Relaxed structures from a DFT study of these cases:
- bis(cyclopentadienyl)cobalt adsorbed on a full inhibitor layer of bis(dimethylamino)dimethylsilane (bound by SiMe2(NMe2)2 + H* → SiC4H12N* + C2H7N; 2.1 per nm²) on amorphous SiO2 with 4.1 OH per nm²
- the reaction O-H* + CoCp2 → O-Co(C5H5)* + CpH (CoCp2 = bis(cyclopentadienyl)cobalt) at a full inhibitor layer of bis(dimethylamino)dimethylsilane (bound by SiMe2(NMe2)2 + H* → SiC4H12N* + C2H7N; 2.1 per nm²) on amorphous SiO2 with 4.1 OH per nm²
- the reaction O-[C4H12NSi]* + CoCp2 → O-Co(C5H5)* + [C4H12NSi]C5H5 (CoCp2 = bis(cyclopentadienyl)cobalt) at a full inhibitor layer of bis(dimethylamino)dimethylsilane (bound by SiMe2(NMe2)2 + H* → SiC4H12N* + C2H7N; 2.1 per nm²) on amorphous SiO2 with 4.1 OH per nm²
- bis(cyclopentadienyl)cobalt adsorbed on a full inhibitor layer of bis(dimethylamino)dimethylsilane (bound by SiMe2(NMe2)2 + H* → SiC4H12N* + C2H7N; 2.1 per nm²), less one molecule per cell, on amorphous SiO2 with 4.1 OH per nm²
- the reaction O-H* + CoCp2 → O-Co(C5H5)* + CpH (CoCp2 = bis(cyclopentadienyl)cobalt) at a full inhibitor layer of bis(dimethylamino)dimethylsilane (bound by SiMe2(NMe2)2 + H* → SiC4H12N* + C2H7N; 2.1 per nm²), less one molecule per cell, on amorphous SiO2 with 4.1 OH per nm²
- the reaction O-[C4H12NSi]* + CoCp2 → O-Co(C5H5)* + [C4H12NSi]C5H5 (CoCp2 = bis(cyclopentadienyl)cobalt) at a full inhibitor layer of bis(dimethylamino)dimethylsilane (bound by SiMe2(NMe2)2 + H* → SiC4H12N* + C2H7N; 2.1 per nm²), less one molecule per cell, on amorphous SiO2 with 4.1 OH per nm²

They can include metastable forms and reference structures, such as a clean host or a free molecule. Learned potentials proposed many of the starting structures, and made any amorphous part.

A slab (C18CoH44N2O60Si31, net moment 1 μB), relaxed in r2SCAN+rVV10 with the first 34 atoms held:
156
Lattice="12.0481 0 0 -0.1842 12.0409 0 0 0 27.5" pbc="T T F"
H 6.495 8.504 6
H 1.397 2.37 6.221
H 5.891 4.253 6.189
H 11.44 11.547 6.235
O 0.269 11.591 6.618
O 0.771 2.226 6.933
O 8.161 3.645 7.092
H 10.633 4.226 7.212
Si 6.606 3.958 7.436
Si 6.571 8.685 7.449
Si 0.771 0.764 7.654
O 7.192 10.182 7.743
H 2.94 4.14 7.884
Si 9.444 3.98 8.027
O 5.941 2.668 8.148
O 7.549 7.546 8.092
O 5.076 8.57 8.086
O 2.237 0.405 8.21
O 6.488 5.182 8.481
O 9.145 0.083 8.704
O 11.695 0.874 8.784
O 9.067 5.368 8.81
O 3.884 10.753 8.875
O 9.703 2.679 8.951
Si 7.654 6.183 8.968
Si 7.948 10.878 9
Si 3.326 0.06 9.347
Si 10.2 1.178 9.301
Si 4.285 9.267 9.312
O 8.806 9.659 9.647
O 2.968 8.441 9.835
O 6.863 11.426 10.101
O 5.329 9.28 10.562
O 2.308 11.819 10.685
Si 3.021 4.295 9.33
O 3.018 5.89 9.465
O 4.473 1.164 9.661
Si 5.366 2.514 9.662
O 4.391 3.747 9.992
O 1.815 3.581 10.145
O 7.32 6.453 10.526
Si 2.848 7.022 10.574
O 6.56 2.628 10.768
O 10.344 1.078 10.898
Si 9.179 9.486 11.228
O 1.402 6.788 11.272
O 11.746 3.259 11.539
O 10.647 10.036 11.541
O 4.13 7.035 11.582
Si 1.317 3.306 11.665
O 9.002 7.972 11.742
Si 7.082 11.501 11.704
O 9.068 3.165 11.831
Si 10.489 2.325 11.917
Si 4.966 8.402 11.919
O 7.97 0.863 12.027
Si 7.603 2.426 11.99
Si 7.662 7.085 11.97
Si 2.002 0.277 12.142
O 8.131 10.351 12.109
O 1.967 1.913 12.218
O 0.315 11.809 12.366
O 6.4 7.962 12.52
O 1.718 4.575 12.624
Si 1.175 6.118 12.739
O 5.822 11.389 12.708
Si 11.404 10.614 12.85
O 3.995 9.258 12.876
O 7.954 5.967 13.079
O 11.718 6.103 13.346
O 2.739 11.601 13.268
O 10.761 1.813 13.404
O 0.221 9.357 13.383
O 7.058 2.795 13.466
H 9.314 3.86 13.57
O 1.943 7.184 13.711
H 4.985 5.794 13.927
O 10.361 11.263 13.932
Si 3.367 10.274 13.974
Si 1.14 8.461 14.377
H 7.989 10.479 14.368
Si 5.928 11.365 14.366
Si 10.289 0.742 14.531
O 9.295 4.199 14.475
Si 8.576 5.655 14.544
O 8.718 1.047 14.774
Si 7.352 1.929 14.847
H 4.798 4.268 14.783
O 7.151 10.422 14.839
O 6.174 0.824 14.932
C 4.739 5.353 14.896
Si 11.319 6.431 14.921
O 9.73 6.735 14.934
O 2.287 9.477 14.894
O 4.561 10.736 14.941
H 1.074 2.6 14.984
H 3.706 5.628 15.12
H 2.38 3.764 15.231
O 0.111 7.753 15.408
H 6.089 8.29 15.352
C 1.646 3.14 15.743
O 7.463 5.603 15.697
O 11.702 5.191 15.848
O 11.154 0.899 15.862
H 9.437 9.245 16.03
H 7.478 3.768 16.113
O 7.237 2.832 16.164
Si 5.898 5.999 16.191
H 2.196 2.399 16.328
C 5.88 7.84 16.324
H 11.152 1.775 16.363
H 4.909 8.211 16.663
Si 0.504 4.157 16.789
H 4.338 3.729 17.016
H 6.646 8.217 17.006
C 9.872 9.16 17.014
H 9.698 4.29 17.138
H 11.245 10.929 17.096
H 6.718 10.61 17.309
N 11.367 3.059 17.487
C 10.859 10.038 17.569
N 5.604 5.259 17.701
H 2.172 5.762 17.651
H 8.613 0.583 17.778
H 8.951 7.269 17.784
C 10.09 3.636 17.914
C 4.905 4.004 17.905
C 9.626 8.097 17.935
H 9.36 2.84 18.088
H 5.595 3.181 18.127
C 1.369 5.162 18.088
H 0.819 1.761 18.216
C 7.222 10.792 18.244
C 11.901 2.166 18.523
C 8.134 11.876 18.499
H 0.666 5.851 18.564
H 11.221 1.32 18.666
H 4.203 4.098 18.742
H 6.841 6.63 18.712
Co 9.078 10.011 18.701
H 10.191 4.215 18.843
H 1.815 4.537 18.864
C 6.357 5.665 18.872
C 11.118 9.596 18.879
H 7.137 4.933 19.13
C 10.334 8.409 19.117
C 7.082 10.029 19.43
H -0.024 2.679 19.485
H 6.466 9.152 19.558
H 11.775 10.067 19.596
H 5.697 5.763 19.743
C 8.608 11.738 19.815
H 10.315 7.845 20.038
H 9.523 0.321 20.307
C 8.006 10.556 20.373
H 8.187 10.171 21.366

A slab (C18CoH44N2O60Si31, net moment 1 μB), relaxed in r2SCAN+rVV10 with the first 34 atoms held:
156
Lattice="12.0481 0 0 -0.1842 12.0409 0 0 0 27.5" pbc="T T F"
H 6.495 8.504 6
H 1.397 2.37 6.221
H 5.891 4.253 6.189
H 11.44 11.547 6.235
O 0.269 11.591 6.618
O 0.771 2.226 6.933
O 8.161 3.645 7.092
H 10.633 4.226 7.212
Si 6.606 3.958 7.436
Si 6.571 8.685 7.449
Si 0.771 0.764 7.654
O 7.192 10.182 7.743
H 2.94 4.14 7.884
Si 9.444 3.98 8.027
O 5.941 2.668 8.148
O 7.549 7.546 8.092
O 5.076 8.57 8.086
O 2.237 0.405 8.21
O 6.488 5.182 8.481
O 9.145 0.083 8.704
O 11.695 0.874 8.784
O 9.067 5.368 8.81
O 3.884 10.753 8.875
O 9.703 2.679 8.951
Si 7.654 6.183 8.968
Si 7.948 10.878 9
Si 3.326 0.06 9.347
Si 10.2 1.178 9.301
Si 4.285 9.267 9.312
O 8.806 9.659 9.647
O 2.968 8.441 9.835
O 6.863 11.426 10.101
O 5.329 9.28 10.562
O 2.308 11.819 10.685
Si 3.021 4.295 9.331
O 3.012 5.89 9.47
O 4.472 1.163 9.661
Si 5.365 2.513 9.661
O 4.391 3.747 9.991
O 1.814 3.582 10.146
O 7.318 6.455 10.524
Si 2.848 7.024 10.578
O 6.561 2.621 10.764
O 10.345 1.08 10.899
Si 9.192 9.486 11.223
O 1.401 6.794 11.281
O 11.742 3.262 11.536
O 10.66 10.037 11.529
O 4.13 7.034 11.586
Si 1.312 3.308 11.664
O 9.014 7.972 11.73
Si 7.093 11.491 11.707
O 9.063 3.164 11.829
Si 10.486 2.328 11.918
Si 4.97 8.4 11.918
O 7.973 0.857 12.03
Si 7.602 2.42 11.985
Si 7.67 7.092 11.963
Si 2.005 0.28 12.143
O 8.145 10.346 12.108
O 1.965 1.917 12.219
O 0.321 11.808 12.376
O 6.408 7.968 12.515
O 1.71 4.578 12.627
Si 1.171 6.121 12.746
O 5.85 11.36 12.73
Si 11.398 10.619 12.848
O 3.992 9.26 12.867
O 7.986 5.98 13.068
O 2.754 11.612 13.266
O 10.757 1.821 13.406
O 11.716 6.108 13.363
O 0.208 9.358 13.389
O 7.049 2.783 13.458
H 9.305 3.868 13.576
O 1.937 7.186 13.723
O 10.337 11.271 13.908
Si 3.369 10.277 13.966
Si 1.137 8.469 14.379
H 7.995 10.406 14.434
Si 5.95 11.332 14.387
Si 10.299 0.746 14.536
O 9.292 4.215 14.479
Si 8.588 5.677 14.54
O 8.733 1.082 14.812
Si 7.347 1.935 14.846
O 6.202 0.794 14.948
Si 11.326 6.44 14.937
O 2.285 9.487 14.888
O 7.146 10.368 14.889
O 4.567 10.717 14.942
O 9.737 6.752 14.966
H 1.4 2.744 15.064
H 4.537 6.21 15.147
H 5.256 7.818 15.106
H 2.523 4.077 15.358
O 0.111 7.769 15.425
O 7.436 5.635 15.654
O 11.203 0.859 15.841
C 1.855 3.361 15.843
C 4.954 7.004 15.771
O 11.704 5.206 15.877
H 7.287 3.842 16.018
O 7.172 2.883 16.127
H 11.273 1.734 16.34
H 4.161 7.388 16.417
H 2.469 2.706 16.468
H 7.672 8.565 16.566
Si 6.443 6.457 16.733
H 4.228 0.811 16.816
Si 0.548 4.219 16.835
H 9.71 4.049 17.056
H 4.148 4.837 17.163
H 3.925 10.224 17.343
N 11.491 3.001 17.448
C 7.425 7.884 17.385
H 5.137 3.463 17.692
H 7.275 10.927 17.696
C 3.953 0.379 17.768
C 10.153 3.444 17.845
H 1.895 6.04 17.82
C 4.853 4.499 17.922
H 8.361 7.584 17.858
H 7.245 1.558 17.966
H 9.511 2.573 18.004
N 6.009 5.372 17.977
C 3.705 11.009 18.049
H 6.836 8.447 18.112
H 1.013 1.778 18.178
C 1.24 5.257 18.212
C 0.029 2.135 18.484
H 11.439 1.26 18.63
C 7.056 11.446 18.618
C 7.143 0.838 18.763
H 7.322 3.925 18.794
H 10.169 4.024 18.779
H 0.437 5.75 18.766
C 3.575 1.087 18.939
H 4.332 4.5 18.889
H 1.821 4.662 18.919
C 6.966 4.947 18.982
H 7.831 5.61 18.999
H 3.549 2.159 19.06
Co 5.145 11.972 19.238
H 0.126 2.654 19.447
C 3.365 10.852 19.403
H 3.277 9.919 19.938
C 6.834 10.856 19.881
C 3.415 0.124 19.973
H 6.511 4.964 19.98
C 6.843 1.123 20.109
H 6.822 9.802 20.107
H 6.667 2.099 20.534
C 6.498 11.91 20.784
H 3.181 0.339 21.005
H 6.228 11.786 21.822

A slab (C18CoH44N2O60Si31, net moment 1 μB), relaxed in r2SCAN+rVV10 with the first 34 atoms held:
156
Lattice="12.0481 0 0 -0.1842 12.0409 0 0 0 27.5" pbc="T T F"
H 6.495 8.504 6
H 1.397 2.37 6.221
H 5.891 4.253 6.189
H 11.44 11.547 6.235
O 0.269 11.591 6.618
O 0.771 2.226 6.933
O 8.161 3.645 7.092
H 10.633 4.226 7.212
Si 6.606 3.958 7.436
Si 6.571 8.685 7.449
Si 0.771 0.764 7.654
O 7.192 10.182 7.743
H 2.94 4.14 7.884
Si 9.444 3.98 8.027
O 5.941 2.668 8.148
O 7.549 7.546 8.092
O 5.076 8.57 8.086
O 2.237 0.405 8.21
O 6.488 5.182 8.481
O 9.145 0.083 8.704
O 11.695 0.874 8.784
O 9.067 5.368 8.81
O 3.884 10.753 8.875
O 9.703 2.679 8.951
Si 7.654 6.183 8.968
Si 7.948 10.878 9
Si 3.326 0.06 9.347
Si 10.2 1.178 9.301
Si 4.285 9.267 9.312
O 8.806 9.659 9.647
O 2.968 8.441 9.835
O 6.863 11.426 10.101
O 5.329 9.28 10.562
O 2.308 11.819 10.685
Si 3.022 4.295 9.331
O 3.014 5.89 9.472
O 4.473 1.163 9.661
Si 5.366 2.511 9.662
O 4.392 3.746 9.993
O 1.815 3.581 10.145
O 7.317 6.456 10.524
Si 2.848 7.024 10.579
O 6.562 2.616 10.766
O 10.346 1.08 10.899
Si 9.188 9.484 11.224
O 1.401 6.799 11.28
O 11.741 3.263 11.534
O 10.655 10.039 11.53
O 4.129 7.036 11.588
Si 1.311 3.309 11.663
O 9.014 7.969 11.733
Si 7.09 11.493 11.707
O 9.063 3.164 11.829
Si 10.487 2.328 11.918
Si 4.97 8.401 11.921
O 7.979 0.854 12.03
Si 7.604 2.416 11.988
Si 7.669 7.089 11.963
Si 2.002 0.281 12.142
O 8.136 10.34 12.109
O 1.964 1.918 12.219
O 0.316 11.812 12.371
O 6.408 7.967 12.517
O 1.707 4.58 12.624
Si 1.17 6.123 12.743
O 5.845 11.372 12.728
Si 11.397 10.622 12.847
O 3.996 9.262 12.872
O 7.981 5.971 13.065
O 2.746 11.61 13.265
O 10.758 1.824 13.406
O 11.712 6.11 13.352
O 0.211 9.362 13.383
O 7.049 2.775 13.46
H 9.31 3.86 13.578
O 1.934 7.186 13.722
O 10.336 11.272 13.908
Si 3.366 10.279 13.968
H 7.95 10.334 14.348
Si 1.135 8.471 14.377
Si 5.946 11.337 14.385
Si 10.303 0.747 14.537
O 9.288 4.208 14.48
Si 8.584 5.668 14.537
O 8.743 1.093 14.829
Si 7.35 1.938 14.856
Si 11.32 6.443 14.925
O 2.283 9.486 14.889
O 7.142 10.363 14.873
O 4.559 10.733 14.942
O 6.212 0.791 14.963
O 9.731 6.749 14.955
H 1.541 2.808 15.104
H 5.346 7.902 15.176
H 4.571 6.323 15.27
H 2.55 4.236 15.357
O 0.1 7.775 15.417
O 7.432 5.628 15.653
O 11.224 0.854 15.833
C 1.945 3.48 15.866
O 11.702 5.208 15.863
C 5.035 7.112 15.866
H 7.272 3.853 16.016
O 7.159 2.894 16.129
H 11.319 1.728 16.319
H 2.62 2.9 16.5
H 4.281 7.533 16.534
H 7.856 8.552 16.555
Si 0.581 4.271 16.839
Si 6.535 6.505 16.777
H 9.763 4.023 17.088
H 5.154 9.699 17.191
H 4.184 5.001 17.294
H 8.072 11.295 17.335
H 4.335 0.131 17.404
N 11.571 3.006 17.44
C 7.65 7.859 17.375
H 8.611 7.476 17.726
H 5.13 3.582 17.781
H 1.823 6.166 17.823
C 10.223 3.404 17.857
H 7.175 1.628 18.005
H 9.602 2.512 17.991
C 4.898 4.628 18.028
N 6.09 5.455 18.049
H 1.13 1.815 18.125
C 4.832 10.156 18.112
C 1.21 5.351 18.216
H 7.189 8.435 18.179
C 4.291 11.488 18.228
C 7.872 11.629 18.343
C 0.14 2.136 18.453
H 11.576 1.24 18.585
C 7.482 0.863 18.702
H 7.387 3.968 18.832
H 10.229 3.954 18.81
H 0.38 5.803 18.765
H 1.821 4.792 18.928
H 4.408 4.644 19.011
C 7.055 4.997 19.032
H 7.935 5.642 19.04
Co 6.06 11.34 19.308
H 0.231 2.636 19.426
C 4.878 9.584 19.4
C 8.132 10.906 19.531
H 8.549 9.914 19.598
C 3.994 11.729 19.586
H 5.251 8.603 19.655
H 3.793 0.604 20.007
H 6.618 5.017 20.039
C 7.358 0.906 20.103
C 4.439 10.588 20.323
C 7.617 11.68 20.612
H 6.924 1.706 20.684
H 4.395 10.477 21.397
H 7.611 11.384 21.651

A slab (C8H34N2O60Si31), relaxed in r2SCAN+rVV10 with the first 34 atoms held:
135
Lattice="12.0481 0 0 -0.1842 12.0409 0 0 0 27.5" pbc="T T F"
H 6.495 8.504 6
H 1.397 2.37 6.221
H 5.891 4.253 6.189
H 11.44 11.547 6.235
O 0.269 11.591 6.618
O 0.771 2.226 6.933
O 8.161 3.645 7.092
H 10.633 4.226 7.212
Si 6.606 3.958 7.436
Si 6.571 8.685 7.449
Si 0.771 0.764 7.654
O 7.192 10.182 7.743
H 2.94 4.14 7.884
Si 9.444 3.98 8.027
O 5.941 2.668 8.148
O 7.549 7.546 8.092
O 5.076 8.57 8.086
O 2.237 0.405 8.21
O 6.488 5.182 8.481
O 9.145 0.083 8.704
O 11.695 0.874 8.784
O 9.067 5.368 8.81
O 3.884 10.753 8.875
O 9.703 2.679 8.951
Si 7.654 6.183 8.968
Si 7.948 10.878 9
Si 3.326 0.06 9.347
Si 10.2 1.178 9.301
Si 4.285 9.267 9.312
O 8.806 9.659 9.647
O 2.968 8.441 9.835
O 6.863 11.426 10.101
O 5.329 9.28 10.562
O 2.308 11.819 10.685
Si 3.018 4.295 9.33
O 3.01 5.89 9.471
O 4.473 1.164 9.662
Si 5.365 2.515 9.663
O 4.388 3.748 9.991
O 1.811 3.581 10.144
O 7.318 6.455 10.525
Si 2.847 7.024 10.578
O 6.557 2.634 10.772
O 10.342 1.076 10.899
Si 9.186 9.486 11.224
O 1.401 6.801 11.282
O 11.742 3.254 11.54
O 10.658 10.032 11.522
O 4.13 7.036 11.585
Si 1.312 3.306 11.663
O 9.008 7.972 11.736
Si 7.086 11.493 11.707
O 9.068 3.159 11.838
Si 10.489 2.318 11.924
Si 4.967 8.404 11.92
O 7.964 0.86 12.022
Si 7.601 2.424 11.992
Si 7.667 7.09 11.965
Si 2.004 0.28 12.141
O 8.143 10.351 12.109
O 1.97 1.918 12.217
O 0.315 11.814 12.357
O 6.403 7.964 12.518
O 1.703 4.579 12.623
Si 1.164 6.121 12.742
O 5.838 11.365 12.725
Si 11.412 10.611 12.831
O 3.992 9.257 12.877
O 7.968 5.972 13.07
O 11.703 6.119 13.345
O 2.738 11.604 13.268
O 10.769 1.803 13.409
O 0.24 9.355 13.351
O 7.063 2.787 13.472
H 9.306 3.863 13.571
O 1.933 7.172 13.732
H 5.019 5.626 13.784
O 10.368 11.247 13.915
Si 3.365 10.276 13.973
Si 1.136 8.466 14.37
H 7.983 10.418 14.42
Si 5.936 11.343 14.386
Si 10.297 0.719 14.526
O 9.311 4.215 14.472
Si 8.573 5.662 14.542
H 4.814 4.117 14.67
O 8.725 1.026 14.758
Si 7.363 1.91 14.845
C 4.74 5.203 14.753
O 6.184 0.81 14.938
H 0.983 2.635 14.88
H 3.696 5.474 14.926
Si 11.308 6.449 14.919
O 2.282 9.479 14.893
O 7.139 10.392 14.882
O 4.553 10.736 14.946
O 9.718 6.743 14.966
H 2.362 3.706 15.148
H 6.004 8.224 15.284
O 0.083 7.787 15.402
C 1.596 3.113 15.648
O 7.432 5.601 15.667
O 11.156 0.856 15.864
O 11.713 5.222 15.855
H 7.485 3.756 16.101
Si 5.827 5.905 16.08
H 2.1 2.317 16.201
O 7.265 2.815 16.162
C 5.665 7.74 16.201
H 11.168 1.731 16.355
H 4.622 8.024 16.365
Si 0.517 4.144 16.744
H 4.16 3.7 16.928
H 6.256 8.168 17.014
H 9.708 4.265 17.101
N 11.389 3.057 17.466
N 5.546 5.135 17.579
H 2.241 5.708 17.586
C 4.809 3.903 17.779
H 5.477 3.043 17.906
C 10.094 3.604 17.874
H 9.375 2.792 18.013
C 1.445 5.107 18.034
H 0.857 1.79 18.213
C 11.937 2.193 18.517
H 6.95 6.38 18.533
H 0.768 5.788 18.555
H 11.268 1.345 18.685
H 4.18 3.984 18.673
C 6.393 5.459 18.712
H 10.163 4.166 18.816
H 1.908 4.456 18.777
H 7.122 4.659 18.911
H 0.014 2.728 19.467
H 5.796 5.598 19.622

A slab (C18CoH44N2O60Si31, net moment 1 μB), relaxed in r2SCAN+rVV10 with the first 34 atoms held:
156
Lattice="12.0481 0 0 -0.1842 12.0409 0 0 0 27.5" pbc="T T F"
H 6.495 8.504 6
H 1.397 2.37 6.221
H 5.891 4.253 6.189
H 11.44 11.547 6.235
O 0.269 11.591 6.618
O 0.771 2.226 6.933
O 8.161 3.645 7.092
H 10.633 4.226 7.212
Si 6.606 3.958 7.436
Si 6.571 8.685 7.449
Si 0.771 0.764 7.654
O 7.192 10.182 7.743
H 2.94 4.14 7.884
Si 9.444 3.98 8.027
O 5.941 2.668 8.148
O 7.549 7.546 8.092
O 5.076 8.57 8.086
O 2.237 0.405 8.21
O 6.488 5.182 8.481
O 9.145 0.083 8.704
O 11.695 0.874 8.784
O 9.067 5.368 8.81
O 3.884 10.753 8.875
O 9.703 2.679 8.951
Si 7.654 6.183 8.968
Si 7.948 10.878 9
Si 3.326 0.06 9.347
Si 10.2 1.178 9.301
Si 4.285 9.267 9.312
O 8.806 9.659 9.647
O 2.968 8.441 9.835
O 6.863 11.426 10.101
O 5.329 9.28 10.562
O 2.308 11.819 10.685
Si 3.021 4.298 9.336
O 3.021 5.893 9.48
O 4.477 1.162 9.664
Si 5.373 2.513 9.669
O 4.391 3.743 9.993
O 1.81 3.608 10.167
O 7.306 6.464 10.519
Si 2.85 7.027 10.586
O 6.563 2.633 10.788
O 10.343 1.068 10.9
Si 9.194 9.469 11.212
O 1.411 6.805 11.3
O 10.687 9.992 11.435
O 11.745 3.232 11.563
O 4.129 7.045 11.598
Si 1.31 3.316 11.684
O 9.005 7.961 11.742
Si 7.098 11.484 11.707
O 9.088 3.14 11.869
Si 4.966 8.414 11.924
O 7.976 0.85 12.017
Si 10.502 2.284 11.957
Si 7.616 2.413 12.006
Si 7.654 7.088 11.963
Si 2.005 0.301 12.132
O 8.158 10.341 12.102
O 1.995 1.935 12.224
O 0.306 11.85 12.299
O 6.403 7.979 12.521
O 1.672 4.588 12.658
Si 11.437 10.605 12.727
O 5.855 11.359 12.734
Si 1.146 6.135 12.759
O 3.988 9.273 12.876
O 7.923 5.949 13.055
O 0.338 9.388 13.218
O 11.671 6.18 13.326
O 2.722 11.621 13.271
O 10.796 1.758 13.439
O 7.094 2.754 13.499
H 9.344 3.891 13.594
H 4.985 5.53 13.747
O 1.915 7.172 13.768
O 10.342 11.183 13.78
Si 3.362 10.298 13.967
Si 1.133 8.512 14.321
H 7.93 10.304 14.338
Si 5.947 11.328 14.394
Si 10.338 0.622 14.52
O 9.33 4.263 14.487
Si 8.545 5.684 14.53
H 4.957 3.992 14.6
C 4.767 5.061 14.71
O 8.762 0.959 14.754
Si 7.422 1.867 14.861
H 3.701 5.202 14.904
Si 11.245 6.565 14.88
O 9.647 6.834 14.895
O 2.276 9.504 14.892
O 7.129 10.34 14.873
O 4.544 10.757 14.948
O 6.226 0.782 14.975
H 1.856 3.616 15.151
H 5.854 8.138 15.164
O -0.009 7.942 15.322
O 7.418 5.617 15.668
O 11.193 0.639 15.843
H 0.674 2.496 15.839
H 9.987 10.164 15.811
O 11.659 5.414 15.891
Si 5.791 5.849 16.041
C 1.405 3.272 16.086
H 7.619 3.7 16.125
C 5.549 7.682 16.108
O 7.362 2.771 16.185
H 4.501 7.936 16.283
H 2.099 0.324 16.722
H 2.194 2.817 16.688
H 2.459 6.279 16.726
H 4.453 3.446 16.816
H 6.142 8.17 16.886
C 9.92 10.202 16.89
Si 0.614 4.687 16.984
H 10.668 2.771 17.056
H 9.142 8.232 17.121
H 9.05 0.091 17.219
H 1.445 9.788 17.33
Co 11.313 11.626 17.343
C 1.321 12.006 17.55
N 5.476 5.122 17.555
C 1.833 5.967 17.566
C 9.297 11.227 17.63
C 4.873 3.819 17.749
C 9.799 8.918 17.675
H 9.638 3.998 17.816
H 10.739 8.37 17.804
H 1.324 6.858 17.942
C 1.055 10.648 17.851
C 10.516 3.352 17.966
H 5.605 3.081 18.099
N 11.705 4.127 18.3
H 2.505 5.599 18.344
C 0.793 0.791 18.479
H 0.753 1.872 18.468
H 4.064 3.873 18.491
H 6.532 6.615 18.593
H 10.278 2.647 18.773
C 6.086 5.634 18.765
C 0.122 10.64 18.924
C 8.877 10.666 18.915
C 9.16 9.353 18.958
H 6.877 4.965 19.135
C -0.122 11.991 19.336
H 10.69 5.643 19.4
H 11.724 9.766 19.373
C 11.512 4.916 19.501
H 5.342 5.741 19.565
H 8.4 11.242 19.697
H 0.372 5.46 19.76
H 8.974 8.689 19.793
H 11.444 0.257 20.126
H 11.263 4.262 20.345

A slab (C13CoH38N2O60Si31, net moment 1 μB), relaxed in r2SCAN+rVV10 with the first 34 atoms held:
145
Lattice="12.0481 0 0 -0.1842 12.0409 0 0 0 27.5" pbc="T T F"
H 6.495 8.504 6
H 1.397 2.37 6.221
H 5.891 4.253 6.189
H 11.44 11.547 6.235
O 0.269 11.591 6.618
O 0.771 2.226 6.933
O 8.161 3.645 7.092
H 10.633 4.226 7.212
Si 6.606 3.958 7.436
Si 6.571 8.685 7.449
Si 0.771 0.764 7.654
O 7.192 10.182 7.743
H 2.94 4.14 7.884
Si 9.444 3.98 8.027
O 5.941 2.668 8.148
O 7.549 7.546 8.092
O 5.076 8.57 8.086
O 2.237 0.405 8.21
O 6.488 5.182 8.481
O 9.145 0.083 8.704
O 11.695 0.874 8.784
O 9.067 5.368 8.81
O 3.884 10.753 8.875
O 9.703 2.679 8.951
Si 7.654 6.183 8.968
Si 7.948 10.878 9
Si 3.326 0.06 9.347
Si 10.2 1.178 9.301
Si 4.285 9.267 9.312
O 8.806 9.659 9.647
O 2.968 8.441 9.835
O 6.863 11.426 10.101
O 5.329 9.28 10.562
O 2.308 11.819 10.685
Si 3.01 4.288 9.331
O 2.971 5.881 9.496
O 4.472 1.167 9.663
Si 5.365 2.517 9.665
O 4.386 3.752 9.989
O 1.806 3.547 10.125
O 7.313 6.457 10.523
Si 2.83 7.031 10.589
O 6.555 2.638 10.777
O 10.348 1.069 10.896
Si 9.19 9.488 11.224
O 1.386 6.835 11.31
O 11.744 3.249 11.549
O 10.662 10.029 11.529
O 4.12 7.038 11.589
Si 1.313 3.297 11.65
O 9.009 7.971 11.729
Si 7.089 11.487 11.709
O 9.077 3.152 11.832
Si 10.495 2.301 11.933
Si 4.962 8.405 11.918
O 7.968 0.855 12.01
Si 7.609 2.417 11.988
Si 7.662 7.101 11.96
Si 2.006 0.28 12.141
O 8.144 10.346 12.107
O 1.974 1.916 12.218
O 0.325 11.801 12.361
O 6.397 7.97 12.516
O 1.729 4.588 12.578
O 5.847 11.363 12.736
Si 1.177 6.118 12.758
Si 11.416 10.604 12.842
O 3.987 9.26 12.875
O 7.957 5.991 13.073
O 0.25 9.337 13.346
O 2.746 11.613 13.274
O 10.776 1.779 13.409
O 11.739 6.07 13.417
O 7.09 2.771 13.478
H 9.301 3.906 13.49
H 5.007 5.522 13.803
O 1.951 7.164 13.753
O 10.395 11.233 13.941
Si 3.37 10.281 13.971
O 9.359 4.249 14.395
Si 1.148 8.463 14.371
Si 5.946 11.337 14.396
Si 8.591 5.673 14.527
Si 10.353 0.719 14.581
H 8.021 10.502 14.553
H 4.85 4.013 14.7
O 8.747 0.976 14.756
Si 7.405 1.882 14.842
H 0.725 2.644 14.797
H 2.053 3.818 14.825
C 4.756 5.097 14.78
O 2.284 9.488 14.897
O 7.132 10.367 14.898
O 6.203 0.803 14.951
H 3.71 5.346 14.973
Si 11.311 6.454 14.969
O 9.722 6.762 14.971
O 4.556 10.735 14.95
H 5.946 8.146 15.247
C 1.437 3.162 15.441
O 0.097 7.798 15.42
O 7.457 5.568 15.66
O 11.169 0.976 15.88
H 2.092 2.41 15.886
O 11.662 5.276 15.998
O 7.33 2.808 16.148
H 7.524 3.753 16.06
Si 5.848 5.838 16.082
H 10.026 3.066 16.237
C 5.639 7.672 16.182
H 4.594 7.933 16.364
H 2.639 0.139 16.694
Si 0.565 4.152 16.728
H 0.348 10.514 16.819
H 4.296 3.552 16.98
H 6.239 8.131 16.971
H 2.452 5.62 17.225
C 10.103 3.206 17.306
C 1.904 0.107 17.484
Co 0.079 1.163 17.463
H 9.689 4.188 17.564
N 5.598 5.082 17.598
C 0.612 11.254 17.559
N 11.521 3.117 17.739
H 9.522 2.43 17.806
C 4.954 3.801 17.813
C 1.723 5.083 17.838
H 5.68 2.988 17.923
H 1.184 5.824 18.432
H 2.287 4.443 18.515
H 6.924 6.422 18.533
C 1.821 0.985 18.586
H 4.348 3.841 18.727
C 6.435 5.464 18.72
H 2.509 1.787 18.815
C -0.121 11.534 18.751
H 7.221 4.717 18.912
H 11.032 11.029 19.079
C 11.55 3.499 19.169
H 11.209 4.532 19.302
C 0.676 0.596 19.375
H 0.503 3.401 19.581
H 5.84 5.563 19.636
H 10.877 2.843 19.722
H 0.354 1.063 20.292
